Relaxed structures from a DFT study of Cu at the Σ7 (321)[-111] symmetric tilt grain boundary in fcc Rh

They can include metastable forms and reference structures, such as a clean host or a free molecule. Learned potentials proposed many of the starting structures, and made any amorphous part.

A bicrystal and its third vector (CuRh143), relaxed in r2SCAN:
144
Lattice="8.7772 -4.1051 0.0015 2.1943 8.2103 0.0029 0.0075 0.0068 24.847" pbc="T T T"
Rh 4.856 -0.433 0.522
Rh 2.662 3.672 0.524
Rh 9.247 3.673 0.525
Rh 2.851 1.184 0.845
Rh 9.436 1.186 0.848
Rh 7.24 5.289 0.848
Rh 9.313 -1.681 1.377
Rh 7.12 2.426 1.377
Rh 4.925 6.533 1.379
Rh 0.514 -0.154 1.902
Rh 7.095 -0.155 1.903
Rh 4.902 3.951 1.902
Rh 7.135 -2.776 2.424
Rh 4.94 1.329 2.425
Rh 2.747 5.435 2.429
Rh 4.926 -1.331 2.944
Rh 2.732 2.775 2.946
Rh 9.317 2.775 2.948
Rh 2.729 0.139 3.407
Rh 9.311 0.138 3.406
Rh 7.117 4.245 3.407
Rh 0.547 1.612 3.936
Rh 7.131 1.614 3.935
Rh 4.938 5.72 3.938
Rh 7.133 -1.027 4.441
Rh 4.937 3.078 4.441
Rh 2.744 7.18 4.452
Rh 4.939 0.433 4.965
Rh 2.745 4.538 4.967
Rh 9.326 4.539 4.968
Rh 4.938 -2.208 5.465
Rh 2.745 1.895 5.462
Rh 9.327 1.893 5.467
Rh 7.122 3.365 5.95
Rh 2.736 -0.731 5.958
Rh 9.319 -0.738 5.953
Rh 0.552 0.743 6.486
Rh 7.136 0.741 6.484
Rh 4.94 4.847 6.487
Rh 7.125 -1.894 6.963
Rh 4.931 2.214 6.969
Rh 2.736 6.315 6.975
Rh 4.941 -0.43 7.474
Rh 2.737 3.672 7.475
Rh 9.32 3.668 7.47
Rh 2.738 1.033 7.997
Rh 9.32 1.023 8.005
Rh 7.125 5.13 7.993
Rh 9.324 -1.604 8.505
Rh 7.129 2.492 8.499
Rh 4.933 6.598 8.507
Rh 0.557 -0.141 9.024
Rh 7.137 -0.143 9.033
Rh 4.937 3.971 9.038
Rh 7.14 -2.776 9.48
Rh 4.94 1.341 9.491
Rh 2.744 5.44 9.493
Rh 4.925 -1.331 10.012
Rh 2.74 2.785 10.015
Rh 9.33 2.769 10.01
Rh 2.77 0.153 10.527
Rh 7.164 4.257 10.527
Rh 9.359 0.147 10.553
Rh 0.551 1.669 11.043
Rh 7.138 1.686 11.058
Rh 4.95 5.781 11.051
Rh 7.02 -1.183 11.584
Rh 4.829 2.934 11.591
Rh 2.638 7.035 11.581
Rh 5.014 0.439 11.902
Rh 9.4 4.54 11.901
Cu 2.873 4.551 11.897
Rh 1.74 0.451 12.94
Rh 6.133 4.55 12.944
Rh 8.313 0.446 12.952
Rh 1.558 2.967 13.216
Rh 3.731 -1.186 13.257
Rh 8.125 2.924 13.27
Rh 6.054 -2.413 13.795
Rh 3.856 1.685 13.8
Rh 1.677 5.788 13.77
Rh 6.081 0.166 14.319
Rh 3.884 4.269 14.297
Rh 10.472 4.269 14.31
Rh 8.246 -1.324 14.829
Rh 6.04 2.787 14.841
Rh 3.841 6.889 14.828
Rh 1.667 1.349 15.344
Rh 8.251 1.343 15.366
Rh 6.053 5.448 15.363
Rh 3.864 -0.125 15.816
Rh 1.678 3.98 15.797
Rh 8.252 3.978 15.819
Rh 6.05 -1.599 16.345
Rh 3.852 2.506 16.346
Rh 10.432 2.502 16.338
Rh 8.24 -3.065 16.846
Rh 3.851 5.143 16.847
Rh 6.046 1.04 16.853
Rh 1.654 -0.419 17.366
Rh 8.24 -0.423 17.377
Rh 6.042 3.684 17.38
Rh 1.653 2.225 17.874
Rh 8.238 2.222 17.878
Rh 6.043 6.33 17.877
Rh 3.858 0.755 18.355
Rh 1.666 4.854 18.354
Rh 8.248 4.858 18.361
Rh 6.042 -0.729 18.896
Rh 3.846 3.378 18.895
Rh 10.43 3.374 18.891
Rh 8.247 -2.201 19.382
Rh 6.053 1.906 19.383
Rh 3.857 6.012 19.378
Rh 1.663 0.445 19.873
Rh 8.246 0.444 19.881
Rh 6.052 4.551 19.881
Rh 3.857 -1.015 20.402
Rh 1.662 3.089 20.405
Rh 8.246 3.09 20.405
Rh 6.048 -2.481 20.911
Rh 3.854 1.624 20.908
Rh 1.662 5.73 20.908
Rh 6.036 0.15 21.44
Rh 3.842 4.256 21.442
Rh 10.424 4.254 21.44
Rh 8.233 -1.32 21.901
Rh 6.038 2.786 21.9
Rh 3.844 6.892 21.899
Rh 1.664 1.341 22.416
Rh 8.247 1.342 22.421
Rh 6.052 5.448 22.422
Rh 3.82 -0.142 22.941
Rh 1.624 3.962 22.942
Rh 8.208 3.962 22.945
Rh 6.039 -1.667 23.47
Rh 3.843 2.438 23.47
Rh 10.425 2.437 23.471
Rh 8.353 -2.907 24.003
Rh 6.16 1.198 24.002
Rh 3.964 5.304 24.001
Rh 1.581 -0.42 24.319
Rh 8.166 -0.42 24.323
Rh 5.968 3.685 24.323
